Relaxed structures: Ge/GaP0.3125Sb0.6875 on In0.25Ga0.75As(110)

Each layer is strained to the substrate's lattice, and an alloy is one quasirandom cell.

A superlattice of the two layers (Ga32Ge64P10Sb22), relaxed in r2SCAN:
128
Lattice="8.1459 0 0 0 11.52 0 0 0 32.7959" pbc="T T T"
Ge 6.113 4.35 0.947
Ge 2.034 4.359 1.029
Ge 2.037 10.109 0.992
Ge 6.109 10.117 1.049
Ge 4.079 5.741 1.078
Ge 4.081 11.496 1.133
Ge 8.138 11.508 1.06
Ge 8.14 5.729 1.156
Ge 0.005 1.511 2.996
Ge 4.07 1.506 3.039
Ge 2.042 2.922 3.017
Ge 6.106 2.912 2.961
Ge 0.003 7.275 3.045
Ge 4.072 7.274 3.003
Ge 2.035 8.692 3.002
Ge 6.113 8.678 3.029
Ge 0.001 0.04 4.986
Ge 4.075 0.036 5.007
Ge 2.038 4.374 5.002
Ge 6.111 4.371 4.965
Ge 0.002 5.793 5
Ge 4.073 5.796 4.981
Ge 2.038 10.136 4.993
Ge 6.111 10.135 5.004
Ge 0.001 1.5 6.979
Ge 4.075 1.5 6.98
Ge 2.04 2.921 6.99
Ge 6.11 2.923 6.973
Ge 0 7.245 6.978
Ge 4.076 7.246 6.977
Ge 2.036 8.67 6.974
Ge 6.113 8.671 6.979
Ge 0.001 0.037 8.968
Ge 4.075 0.034 8.95
Ge 2.037 4.367 8.986
Ge 6.111 4.368 8.981
Ge 0.002 5.794 8.959
Ge 4.074 5.797 8.975
Ge 2.039 10.135 8.952
Ge 6.11 10.136 8.952
Ge 4.075 1.472 10.938
Ge 0 7.27 10.917
Ge 2.036 8.694 10.944
Ge 6.112 8.695 10.937
Ge 0.001 1.475 10.976
Ge 2.041 2.894 10.971
Ge 6.107 2.897 10.978
Ge 4.075 7.268 10.956
Ge 4.075 0.053 12.941
Ge 2.035 4.388 12.929
Ge 0.002 5.788 12.862
Ge 4.071 5.794 12.932
Ge 2.036 10.139 12.944
Ge 6.111 10.136 12.934
Ge -0.001 0.056 13.004
Ge 6.111 4.387 12.953
Ge 2.023 8.55 14.826
Ge 6.122 8.53 14.796
Ge 4.067 1.54 14.904
Ge 2.038 2.951 14.931
Ge 0.004 7.127 14.885
Ge 0.005 1.525 15.013
Ge 6.106 2.94 14.969
Ge 4.069 7.145 14.979
Ga 4.074 0.063 16.791
Ga 8.144 5.584 16.783
P 2.027 4.279 16.913
Sb 6.111 10.037 16.926
Ga 8.131 0.162 17.042
P 6.123 4.28 16.966
Ga 4.083 5.655 16.966
Sb 2.029 10.028 16.993
Ga 1.902 2.87 18.851
Sb 4.088 1.478 18.954
P 8.114 1.519 18.99
Ga 6.22 2.975 19.019
P 4.112 6.982 18.988
Sb 8.128 7.018 18.958
Ga 2.204 8.382 19.022
Ga 5.96 8.443 18.967
Ga 0.005 0.139 20.933
Ga 4.208 5.678 20.974
Sb 6.115 10.031 21.046
Ga 4.064 0.054 21.112
Sb 2.035 4.245 21.081
P 6.102 4.253 21.088
Ga 7.996 5.611 21.108
Sb 2.028 10.015 21.06
Sb 8.126 1.461 23.249
Ga 6.106 3.091 23.235
Sb 4.1 7.044 23.241
Ga 2.016 8.586 23.233
Ga 6.133 8.635 23.242
Sb 4.095 1.487 23.266
Sb 8.121 7.028 23.26
Ga 2.041 3.002 23.395
Ga 4.09 0.003 25.368
P 2.034 4.279 25.388
P 6.115 4.261 25.369
Ga 8.136 5.515 25.375
Sb 2.024 10.007 25.413
Sb 6.118 10.004 25.419
Ga 8.119 0.101 25.517
Ga 4.092 5.584 25.471
Ga 1.9 2.882 27.305
P 8.117 1.53 27.401
Ga 6.221 2.975 27.418
P 4.105 6.981 27.427
Sb 4.081 1.499 27.46
Sb 8.137 7.024 27.479
Ga 2.206 8.392 27.466
Ga 5.961 8.421 27.454
Ga 0.002 0.103 29.314
Ga 4.207 5.677 29.416
Sb 2.033 4.236 29.544
P 6.108 4.252 29.489
Sb 2.027 9.999 29.515
Sb 6.117 10.007 29.527
Ga 4.067 0.025 29.588
Ga 8.001 5.62 29.64
Sb 8.121 1.431 31.615
Ga 6.111 3.098 31.615
Sb 4.104 7.155 31.633
Sb 4.102 1.45 31.755
Ga 2.034 2.972 31.83
Sb 8.114 7.147 31.758
Ga 2.027 8.715 31.793
Ga 6.117 8.777 31.84
